Relaxed structures: P4/nmm PbClF(001) on P63/mmc Li3P(10-11)

4 cells of PbClF(001) on 2 of Li3P(10-11), with [100] along [1-210]; the film is strained by +3.3% and +2.4% in the plane and −3.5% along its normal. The learned potential PET-MAD placed the film on the substrate, for up to three pairs of terminations. DFT then relaxed up to 6 Å on each side of the interface, with the rest of the substrate held and the rest of the film rigid, and the same atoms of each slab alone.

The interface (24 Cl, 24 F, 84 Li, 28 P and 24 Pb atoms), relaxed in r2SCAN+rVV10:
184
Lattice="4.221 0 0 0 16.7477 0 0 0 56" pbc="T T F"
Li 0.018 2.062 6.81
Li 2.129 10.436 6.81
Li 2.113 4.608 6.872
Li 0.003 12.982 6.872
Li 0.002 6.975 7.097
Li 2.112 15.349 7.097
P 2.112 8.241 7.711
P 0.001 16.615 7.711
P 0.003 4.347 8.017
P 2.113 12.721 8.017
Li 2.111 0.518 8.696
Li 0.001 8.892 8.696
Li 2.113 6.137 8.859
Li 0.003 14.511 8.859
Li 4.219 2.09 9.35
Li 2.109 10.464 9.35
Li 2.11 3.746 9.614
Li 4.22 12.12 9.614
Li 0 5.373 10.336
Li 2.11 13.747 10.336
Li 2.111 8.255 10.356
Li 0.001 16.629 10.356
P 2.111 1.581 10.904
P 0 9.955 10.904
P 2.11 5.986 11.425
P 0 14.359 11.425
Li 0 2.089 11.966
Li 0 7.668 11.968
Li 2.111 10.463 11.966
Li 2.111 16.042 11.968
Li 2.111 3.747 12.517
Li 0 12.121 12.517
Li 0 5.417 13.061
Li 2.111 13.79 13.061
Li 2.111 1.496 13.609
Li 2.111 7.074 13.611
Li 0 9.87 13.609
Li 0 15.448 13.611
P 0 3.153 14.159
P 2.111 11.527 14.159
P 0 7.606 14.707
P 2.111 15.98 14.707
Li 0 0.89 15.257
Li 2.111 3.685 15.255
Li 2.111 9.264 15.257
Li 0 12.059 15.255
Li 0 5.343 15.805
Li 2.111 13.717 15.805
Li 2.111 7.013 16.35
Li 0 15.386 16.35
Li 2.111 0.296 16.9
Li 0 3.091 16.898
Li 0 8.67 16.9
Li 2.111 11.465 16.898
P 2.111 4.749 17.448
P 0 13.123 17.448
P 0 0.828 17.996
P 2.111 9.202 17.996
Li 2.111 2.486 18.546
Li 0 5.281 18.544
Li 0 10.86 18.546
Li 2.111 13.655 18.544
Li 2.111 6.939 19.094
Li 0 15.312 19.094
Li 2.111 0.234 19.638
Li 0 8.608 19.638
Li 0 1.892 20.189
Li 2.111 4.687 20.187
Li 2.111 10.266 20.189
Li 0 13.061 20.187
P 0 6.345 20.737
P 2.111 14.719 20.737
P 2.111 2.424 21.285
P 0 10.798 21.285
Li 0 4.082 21.835
Li 2.111 6.877 21.833
Li 2.111 12.455 21.835
Li 0 15.251 21.833
Li 2.111 0.161 22.383
Li 0 8.534 22.383
Li 0 1.83 22.927
Li 2.111 10.204 22.927
Li 2.111 3.488 23.477
Li 0 6.283 23.475
Li 0 11.862 23.477
Li 2.111 14.657 23.475
P 2.143 7.933 24.016
P 4.187 16.307 24.015
P 4.173 4.034 24.604
P 2.157 12.406 24.603
Li 2.064 0.165 25.08
Li 2.047 5.678 25.14
Li 0.044 8.545 25.078
Li 0.062 14.053 25.143
Li 4.105 1.788 25.768
Li 2.224 10.163 25.769
Li 1.975 3.39 26.073
Li 0.133 11.764 26.072
Li 2.027 7.844 26.662
Li 0.081 16.218 26.664
Li 4.059 4.931 26.956
Li 2.269 13.307 26.959
P 1.885 1.2 27.266
P 0.223 9.573 27.268
P 1.916 5.68 27.931
P 0.191 14.056 27.929
Li 4.081 7.229 28.297
Li 2.246 15.597 28.301
Li 3.903 1.282 28.628
Li 1.796 3.288 28.65
Li 2.424 9.657 28.63
Li 0.308 11.668 28.653
Cl 3.669 3.256 30.087
Cl 2.655 11.632 30.092
Cl 3.154 7.933 30.412
Cl 3.157 16.306 30.417
Pb 1.421 5.703 30.8
Pb 0.679 14.082 30.815
Pb 1.166 1.424 31.716
Pb 0.919 9.8 31.715
F 3.179 5.618 32.647
F 3.133 13.976 32.648
F 1.18 3.522 32.775
F 1.05 7.736 32.83
F 0.92 11.902 32.769
F 1.043 16.111 32.831
F 3.261 1.485 32.877
F 3.04 9.858 32.875
Pb 3.25 3.68 34.172
Pb 3.134 7.608 34.2
Pb 3.065 12.041 34.18
Pb 3.179 15.977 34.203
Cl 1.047 1.458 35.192
Cl 1.047 5.645 35.192
Cl 1.047 9.832 35.192
Cl 1.047 14.019 35.192
Cl 3.157 3.552 37.29
Cl 3.157 7.739 37.29
Cl 3.157 11.926 37.29
Cl 3.157 16.113 37.29
Pb 1.046 1.457 38.29
Pb 1.046 5.644 38.29
Pb 1.046 9.831 38.29
Pb 1.046 14.018 38.29
F 3.157 1.457 39.709
F 1.046 3.551 39.715
F 3.157 5.644 39.709
F 1.046 7.738 39.715
F 3.157 9.831 39.709
F 1.046 11.925 39.715
F 3.157 14.018 39.709
F 1.046 16.112 39.715
Pb 3.157 3.551 41.133
Pb 3.157 7.737 41.133
Pb 3.157 11.925 41.133
Pb 3.157 16.111 41.133
Cl 1.047 1.458 42.134
Cl 1.047 5.645 42.134
Cl 1.047 9.832 42.134
Cl 1.047 14.019 42.134
Cl 3.157 3.552 44.231
Cl 3.157 7.739 44.231
Cl 3.157 11.926 44.231
Cl 3.157 16.113 44.231
Pb 1.042 1.45 45.257
Pb 1.042 5.637 45.257
Pb 1.042 9.824 45.257
Pb 1.042 14.011 45.257
F 3.156 1.477 46.676
F 1.048 3.557 46.68
F 3.156 5.664 46.676
F 1.048 7.744 46.68
F 3.156 9.851 46.676
F 1.048 11.931 46.68
F 3.156 14.038 46.676
F 1.048 16.118 46.68
Pb 3.134 3.501 48.113
Pb 3.134 7.688 48.113
Pb 3.134 11.875 48.113
Pb 3.134 16.062 48.113
Cl 1.062 1.486 49.14
Cl 1.062 5.673 49.14
Cl 1.062 9.86 49.14
Cl 1.062 14.046 49.14

The strained slab of P4/nmm PbClF(001) alone (24 Cl, 24 F and 24 Pb atoms), relaxed in r2SCAN+rVV10:
72
Lattice="4.221 0 0 0 16.7477 0 0 0 32" pbc="T T F"
Cl 3.213 3.613 6.603
Cl 3.213 7.8 6.604
Cl 3.214 11.989 6.604
Cl 3.214 16.175 6.604
Pb 0.907 1.383 7.636
Pb 0.907 5.568 7.634
Pb 0.909 9.757 7.635
Pb 0.911 13.942 7.635
F 3.162 1.465 9.067
F 1.02 3.578 9.065
F 3.161 5.649 9.065
F 1.023 7.766 9.064
F 3.162 9.839 9.068
F 1.022 11.952 9.066
F 3.165 14.022 9.063
F 1.025 16.138 9.062
Pb 3.108 3.543 10.485
Pb 3.11 7.729 10.484
Pb 3.111 11.917 10.486
Pb 3.112 16.102 10.482
Cl 1.039 1.476 11.495
Cl 1.039 5.663 11.495
Cl 1.039 9.85 11.495
Cl 1.039 14.037 11.495
Cl 3.15 3.57 13.592
Cl 3.15 7.757 13.592
Cl 3.15 11.944 13.592
Cl 3.15 16.131 13.592
Pb 1.039 1.475 14.592
Pb 1.039 5.662 14.592
Pb 1.039 9.849 14.592
Pb 1.039 14.036 14.592
F 3.149 1.476 16.011
F 1.039 3.569 16.017
F 3.149 5.662 16.011
F 1.039 7.756 16.017
F 3.149 9.849 16.011
F 1.039 11.943 16.017
F 3.149 14.036 16.011
F 1.039 16.13 16.017
Pb 3.149 3.569 17.435
Pb 3.149 7.756 17.435
Pb 3.149 11.943 17.435
Pb 3.149 16.13 17.435
Cl 1.039 1.476 18.436
Cl 1.039 5.663 18.436
Cl 1.039 9.85 18.436
Cl 1.039 14.037 18.436
Cl 3.15 3.57 20.533
Cl 3.15 7.757 20.533
Cl 3.15 11.944 20.533
Cl 3.15 16.131 20.533
Pb 1.034 1.469 21.559
Pb 1.034 5.655 21.559
Pb 1.034 9.842 21.559
Pb 1.034 14.029 21.559
F 3.148 1.495 22.978
F 1.04 3.575 22.982
F 3.148 5.682 22.978
F 1.04 7.762 22.982
F 3.148 9.869 22.978
F 1.04 11.949 22.982
F 3.148 14.056 22.978
F 1.04 16.136 22.982
Pb 3.127 3.519 24.415
Pb 3.127 7.706 24.415
Pb 3.127 11.893 24.415
Pb 3.127 16.08 24.415
Cl 1.054 1.504 25.442
Cl 1.054 5.691 25.442
Cl 1.054 9.878 25.442
Cl 1.054 14.065 25.442

The interface (24 Cl, 24 F, 84 Li, 28 P and 24 Pb atoms), relaxed in r2SCAN+rVV10:
184
Lattice="4.221 0 0 0 16.7477 0 0 0 57.6" pbc="T T F"
Li 2.108 0.769 7.227
Li 4.218 9.143 7.227
Li 2.116 4.086 7.805
Li 0 6.599 7.828
Li 0.006 12.459 7.805
Li 2.111 14.973 7.828
P 2.111 8.239 8.264
P 0.001 16.613 8.264
P 0.004 4.418 8.917
P 2.114 12.792 8.917
Li 2.113 6.069 9.54
Li 0.002 14.443 9.54
Li 2.11 0.161 9.638
Li 4.221 8.535 9.638
Li 0.001 2.054 9.683
Li 2.111 10.428 9.683
Li 2.111 3.746 10.511
Li 0 12.12 10.511
Li 0.002 5.407 11.135
Li 2.113 13.781 11.135
Li 2.11 8.325 11.174
Li 0 16.699 11.174
P 2.111 1.513 11.638
P 0.001 9.887 11.638
P 2.112 6.003 12.189
P 0.001 14.377 12.189
Li 0 2.089 12.718
Li 0 7.668 12.72
Li 2.111 10.463 12.718
Li 2.111 16.042 12.72
Li 2.111 3.747 13.268
Li 0 12.121 13.268
Li 0 5.417 13.812
Li 2.111 13.79 13.812
Li 2.111 1.496 14.36
Li 2.111 7.074 14.362
Li 0 9.87 14.36
Li 0 15.448 14.362
P 0 3.153 14.91
P 2.111 11.527 14.91
P 0 7.606 15.459
P 2.111 15.98 15.459
Li 0 0.89 16.009
Li 2.111 3.685 16.007
Li 2.111 9.264 16.009
Li 0 12.059 16.007
Li 0 5.343 16.557
Li 2.111 13.717 16.557
Li 2.111 7.013 17.101
Li 0 15.386 17.101
Li 0 3.091 17.649
Li 2.111 11.465 17.649
Li 2.111 0.296 17.651
Li 0 8.67 17.651
P 2.111 4.749 18.199
P 0 13.123 18.199
P 0 0.828 18.747
P 2.111 9.202 18.747
Li 2.111 2.486 19.297
Li 0 5.281 19.296
Li 0 10.86 19.297
Li 2.111 13.655 19.296
Li 2.111 6.939 19.846
Li 0 15.312 19.846
Li 2.111 0.234 20.39
Li 0 8.608 20.39
Li 0 1.892 20.94
Li 2.111 4.687 20.938
Li 2.111 10.266 20.94
Li 0 13.061 20.938
P 0 6.345 21.488
P 2.111 14.719 21.488
P 2.111 2.424 22.036
P 0 10.798 22.036
Li 0 4.082 22.586
Li 2.111 6.877 22.584
Li 2.111 12.455 22.586
Li 0 15.251 22.584
Li 2.111 0.161 23.134
Li 0 8.534 23.134
Li 0 1.83 23.679
Li 2.111 10.204 23.679
Li 2.111 3.488 24.229
Li 0 6.283 24.227
Li 0 11.862 24.229
Li 2.111 14.657 24.227
P 2.157 7.919 24.767
P 4.19 16.315 24.77
P 2.137 12.425 25.289
P 4.18 4.033 25.392
Li 2.072 0.184 25.827
Li 0.076 13.954 25.764
Li 2.064 5.692 25.868
Li 0.063 8.511 25.857
Li 2.225 10.204 26.509
Li 4.128 1.772 26.578
Li 1.998 3.363 26.826
Li 0.195 11.852 27.271
Li 2.253 13.832 27.254
Li 0.078 16.184 27.393
Li 2.099 7.922 27.493
Li 4.098 4.961 27.72
P 1.944 1.175 28.051
P 0.189 9.487 28.058
P 0.204 14.054 28.587
P 1.955 5.633 28.747
Li 4.105 7.309 29.166
Li 2.171 15.655 29.223
Li 1.991 3.193 29.406
Li 2.393 9.929 29.366
Li 3.97 1.143 29.469
Li 2.386 12.987 29.535
Cl 3.587 3.093 31.102
Cl 2.903 11.654 31.303
Pb 1.52 5.592 31.387
Cl 3.22 7.861 31.37
Cl 3.162 16.135 31.391
Pb 0.85 13.914 32.497
Pb 0.953 9.743 32.633
Pb 1.152 1.276 32.719
F 3.184 5.514 33.802
F 3.082 13.888 33.787
F 3.237 1.29 33.937
F 1.141 3.314 33.858
F 1.054 7.744 33.861
F 3.097 9.787 33.9
F 0.935 11.853 33.886
F 1.025 15.92 33.92
Pb 3.15 7.441 35.138
Pb 3.238 3.619 35.167
Pb 3.07 11.748 35.414
Pb 3.159 16.014 35.455
Cl 1.047 1.338 36.311
Cl 1.047 5.525 36.311
Cl 1.047 9.712 36.311
Cl 1.047 13.899 36.311
Cl 3.158 3.432 38.408
Cl 3.158 7.619 38.408
Cl 3.158 11.806 38.408
Cl 3.158 15.993 38.408
Pb 1.047 1.337 39.408
Pb 1.047 5.524 39.408
Pb 1.047 9.711 39.408
Pb 1.047 13.898 39.408
F 3.157 1.337 40.827
F 1.047 3.431 40.833
F 3.157 5.524 40.827
F 1.047 7.618 40.833
F 3.157 9.711 40.827
F 1.047 11.805 40.833
F 3.157 13.898 40.827
F 1.047 15.992 40.833
Pb 3.157 3.431 42.251
Pb 3.157 7.618 42.251
Pb 3.157 11.805 42.251
Pb 3.157 15.992 42.251
Cl 1.047 1.338 43.252
Cl 1.047 5.525 43.252
Cl 1.047 9.712 43.252
Cl 1.047 13.899 43.252
Cl 3.158 3.432 45.349
Cl 3.158 7.619 45.349
Cl 3.158 11.806 45.349
Cl 3.158 15.993 45.349
Pb 1.042 1.331 46.375
Pb 1.042 5.518 46.375
Pb 1.042 9.704 46.375
Pb 1.042 13.891 46.375
F 3.156 1.357 47.794
F 1.048 3.438 47.798
F 3.156 5.544 47.794
F 1.048 7.624 47.798
F 3.156 9.731 47.794
F 1.048 11.811 47.798
F 3.156 13.918 47.794
F 1.048 15.998 47.798
Pb 3.135 3.381 49.231
Pb 3.135 7.568 49.231
Pb 3.135 11.755 49.231
Pb 3.135 15.942 49.231
Cl 1.063 1.366 50.258
Cl 1.063 5.553 50.258
Cl 1.063 9.74 50.258
Cl 1.063 13.927 50.258

The interface (24 Cl, 24 F, 84 Li, 28 P and 24 Pb atoms), relaxed in r2SCAN+rVV10:
184
Lattice="4.221 0 0 0 16.7477 0 0 0 60.48" pbc="T T F"
Li 2.114 3.726 7.901
Li 0.004 12.1 7.901
P 0.004 4.388 8.995
P 2.115 12.762 8.995
Li 2.113 5.852 9.385
Li 0.003 14.226 9.385
Li 0.001 2.204 10.106
Li 2.111 10.577 10.106
Li 2.113 3.763 10.631
Li 0.002 12.137 10.631
Li 0.002 5.482 11.133
Li 2.113 13.855 11.133
Li 2.111 8.318 11.422
Li 0 16.692 11.422
P 2.112 1.46 11.636
P 0.001 9.834 11.636
P 2.112 5.999 12.243
P 0.001 14.373 12.243
Li 4.22 2.135 12.767
Li 0.001 7.628 12.818
Li 2.11 10.509 12.767
Li 2.111 16.002 12.818
Li 2.111 3.743 13.354
Li 0 12.117 13.354
Li 0 5.41 13.873
Li 2.11 13.784 13.873
Li 2.111 1.496 14.416
Li 2.111 7.074 14.418
Li 0 9.87 14.416
Li 0 15.448 14.418
P 0 3.153 14.966
P 2.111 11.527 14.966
P 0 7.606 15.515
P 2.111 15.98 15.515
Li 0 0.89 16.065
Li 2.111 3.685 16.063
Li 2.111 9.264 16.065
Li 0 12.059 16.063
Li 0 5.343 16.613
Li 2.111 13.717 16.613
Li 2.111 7.013 17.157
Li 0 15.386 17.157
Li 2.111 0.296 17.707
Li 0 3.091 17.705
Li 0 8.67 17.707
Li 2.111 11.465 17.705
P 2.111 4.749 18.255
P 0 13.123 18.255
P 0 0.828 18.803
P 2.111 9.202 18.803
Li 2.111 2.486 19.353
Li 0 5.281 19.351
Li 0 10.86 19.353
Li 2.111 13.655 19.351
Li 2.111 6.939 19.901
Li 0 15.312 19.901
Li 2.111 0.234 20.446
Li 0 8.608 20.446
Li 0 1.892 20.996
Li 2.111 4.687 20.994
Li 2.111 10.266 20.996
Li 0 13.061 20.994
P 0 6.345 21.544
P 2.111 14.719 21.544
P 2.111 2.424 22.092
P 0 10.798 22.092
Li 0 4.082 22.642
Li 2.111 6.877 22.64
Li 2.111 12.455 22.642
Li 0 15.251 22.64
Li 2.111 0.161 23.19
Li 0 8.534 23.19
Li 0 1.83 23.735
Li 2.111 10.204 23.735
Li 2.111 3.488 24.285
Li 0 6.283 24.283
Li 0 11.862 24.285
Li 2.111 14.657 24.283
P 2.111 7.941 24.833
P 0 16.314 24.833
P 0 4.02 25.381
P 2.111 12.393 25.381
Li 2.111 0.099 25.929
Li 2.111 5.677 25.931
Li 0 8.473 25.929
Li 0 14.051 25.931
Li 4.184 1.769 26.563
Li 2.147 10.143 26.563
Li 2.058 3.413 27.004
Li 0.052 11.787 27.005
Li 4.163 5.129 27.531
Li 2.098 7.874 27.535
Li 2.168 13.502 27.532
Li 0.012 16.248 27.535
P 1.996 1.14 28.1
P 0.113 9.514 28.1
P 2.01 5.643 28.75
P 0.1 14.017 28.75
Li 0.015 7.288 29.117
Li 2.094 15.662 29.116
Li 4.038 1.452 29.452
Li 2.292 9.826 29.452
Li 1.951 3.156 29.643
Li 0.158 11.529 29.643
Li 3.985 4.894 30.052
Li 2.344 13.268 30.052
P 3.82 2.947 31.429
P 2.509 11.321 31.429
Li 1.694 1.6 31.792
Li 0.413 9.973 31.793
Li 1.732 4.325 31.891
Li 0.376 12.698 31.891
Cl 1.208 0.685 33.816
Cl 0.897 9.058 33.816
Cl 1.18 5.197 33.881
Cl 0.926 13.57 33.882
Pb 3.518 2.921 34.505
Pb 2.809 11.293 34.506
Pb 3.16 7.129 35.076
Pb 3.165 15.503 35.076
F 1.118 2.932 36.171
F 0.987 11.305 36.17
F 3.245 0.825 36.264
F 3.235 5.06 36.274
F 1.048 7.137 36.323
F 3.084 9.198 36.266
F 3.087 13.434 36.273
F 1.057 15.511 36.324
Pb 1.115 0.922 37.683
Pb 1.112 4.954 37.672
Pb 0.991 9.296 37.683
Pb 0.991 13.327 37.672
Cl 3.163 2.942 38.675
Cl 3.163 7.129 38.675
Cl 3.163 11.316 38.675
Cl 3.163 15.503 38.675
Cl 1.053 0.85 40.772
Cl 1.053 5.037 40.772
Cl 1.053 9.224 40.772
Cl 1.053 13.411 40.772
Pb 3.163 2.942 41.772
Pb 3.163 7.129 41.772
Pb 3.163 11.316 41.772
Pb 3.163 15.503 41.772
F 3.163 0.849 43.197
F 1.052 2.942 43.191
F 3.163 5.036 43.197
F 1.052 7.129 43.191
F 3.163 9.223 43.197
F 1.052 11.316 43.191
F 3.163 13.41 43.197
F 1.052 15.503 43.191
Pb 1.052 0.848 44.615
Pb 1.052 5.035 44.615
Pb 1.052 9.222 44.615
Pb 1.052 13.409 44.615
Cl 3.163 2.942 45.616
Cl 3.163 7.129 45.616
Cl 3.163 11.316 45.616
Cl 3.163 15.503 45.616
Cl 1.053 0.85 47.713
Cl 1.053 5.037 47.713
Cl 1.053 9.224 47.713
Cl 1.053 13.411 47.713
Pb 3.158 2.935 48.739
Pb 3.158 7.122 48.739
Pb 3.158 11.309 48.739
Pb 3.158 15.496 48.739
F 3.165 0.855 50.162
F 1.051 2.962 50.158
F 3.165 5.042 50.162
F 1.051 7.149 50.158
F 3.165 9.229 50.162
F 1.051 11.335 50.158
F 3.165 13.416 50.162
F 1.051 15.522 50.158
Pb 1.03 0.798 51.595
Pb 1.03 4.986 51.595
Pb 1.03 9.172 51.595
Pb 1.03 13.359 51.595
Cl 3.179 2.97 52.622
Cl 3.179 7.157 52.622
Cl 3.179 11.344 52.622
Cl 3.179 15.531 52.622
